Relaxed structures from a DFT study of one Zn atom on free-standing monolayer 1H-TaS2 with one S vacancy in the upper face

They can include metastable forms and reference structures, such as a clean host or a free molecule. Learned potentials proposed many of the starting structures, and made any amorphous part.

A slab (S31Ta16Zn), relaxed in rev-vdW-DF2:
48
Lattice="13.3021 0 0 -6.6511 11.52 0 0 0 17" pbc="T T F"
S 1.627 2.886 6.726
S 11.598 2.89 6.722
S 4.931 8.608 6.726
S 8.297 8.609 6.726
S -3.341 11.49 6.725
S 3.262 11.491 6.722
S 4.961 2.871 6.784
S 8.257 2.873 6.786
S -0.032 5.731 6.778
S 3.296 5.737 6.837
S 6.61 5.729 6.784
S 9.934 5.741 6.836
S -1.708 8.626 6.783
S 1.638 8.623 6.778
S -0.039 11.506 6.836
S 6.609 11.504 6.885
Ta 1.722 0.991 8.249
Ta 11.502 0.999 8.247
Ta 6.62 9.474 8.25
Ta -0.034 3.792 8.327
Ta -3.381 9.592 8.328
Ta 3.316 9.594 8.327
Ta 4.903 0.971 8.353
Ta 8.334 0.968 8.353
Ta 3.286 3.762 8.357
Ta 6.611 3.824 8.36
Ta 9.945 3.759 8.353
Ta -1.652 6.714 8.358
Ta 1.591 6.721 8.361
Ta 5.002 6.733 8.358
Ta 8.227 6.729 8.354
Ta -0.024 9.534 8.358
S 1.592 2.825 9.91
S 11.633 2.828 9.908
S 4.958 2.867 9.936
S 8.265 2.868 9.93
S -0.034 5.703 9.923
S 3.296 5.737 9.885
S 6.613 5.733 9.936
S 9.933 5.738 9.879
S -1.73 8.639 9.916
S 1.66 8.639 9.923
S 4.965 8.669 9.91
S 8.265 8.664 9.907
S -3.405 11.491 9.907
S -0.037 11.509 9.878
S 3.333 11.492 9.908
Zn 6.618 11.502 10.278

A slab (S31Ta16Zn), relaxed in rev-vdW-DF2:
48
Lattice="13.3021 0 0 -6.6511 11.52 0 0 0 17" pbc="T T F"
Zn 5.475 10.845 5.919
S 1.653 2.917 7.838
S -3.299 11.496 7.841
S 6.647 0.006 7.946
S 4.995 2.892 7.882
S 8.28 2.89 7.898
S 11.612 2.897 7.88
S -0.008 5.741 7.905
S 6.637 5.737 7.897
S 3.326 5.757 7.944
S -1.682 8.642 7.905
S 1.669 8.643 7.896
S 4.966 8.629 7.872
S 8.313 8.613 7.878
S 3.299 11.511 7.879
S 9.958 5.752 7.954
S 6.603 11.494 8.444
Ta 1.865 1.076 9.387
Ta 4.947 1.007 9.464
Ta 8.334 1.01 9.485
Ta 11.4 1.101 9.495
Ta -0.008 3.824 9.463
Ta 3.337 3.783 9.466
Ta 6.632 3.836 9.475
Ta 9.932 3.784 9.488
Ta -1.646 6.727 9.479
Ta 1.634 6.731 9.474
Ta 5.033 6.72 9.485
Ta 8.245 6.71 9.488
Ta 6.653 9.325 9.49
Ta -3.337 9.593 9.462
Ta 0.002 9.567 9.472
Ta 3.323 9.595 9.461
S 6.631 0.002 11.002
S 1.626 2.853 11.033
S -0.004 5.735 11.04
S 3.315 5.747 11.007
S 9.966 5.757 11.014
S -1.684 8.649 11.038
S 1.667 8.643 11.042
S -3.365 11.504 11.028
S -1.653 2.899 11.08
S 4.981 2.884 11.055
S 8.276 2.887 11.067
S 6.632 5.734 11.068
S -4.971 8.646 11.078
S 4.958 8.662 11.081
S 3.324 11.483 11.078
